Relaxed surfaces of Bi2Nb3S6 (P63/mcm)

Miller indices refer to the conventional cell with roughly a = 5.8 Å, c = 17.4 Å. A slab's termination, or an adsorbate's site, needn't be the most stable one. Unless it was free, the lattice is the bulk crystal's, which may come from another functional.

A (0001) slab (4 Bi, 6 Nb and 12 S atoms), relaxed in r2SCAN with the first 8 atoms held:
22
Lattice="5.7767 0 0 -2.8883 5.0027 0 0 0 29.4213" pbc="T T F"
Bi 2.888 1.668 13.331
Bi 0 3.335 13.331
S 0 0 16.09
S 2.888 1.668 16.148
S 0 3.335 16.148
Nb 1.884 0 17.681
Nb -0.942 1.632 17.681
Nb 1.946 3.371 17.681
S 0 0 7.413
S 2.888 1.668 7.451
S 0 3.335 7.451
Nb 3.878 0 8.97
Nb 0.95 1.645 8.97
Nb -1.939 3.358 8.97
S 2.888 1.668 10.522
S 0 3.335 10.522
S 0 0 10.559
S 2.888 1.668 19.192
S 0 3.335 19.192
S 0 0 19.272
Bi 2.888 1.668 21.82
Bi 0 3.335 21.82
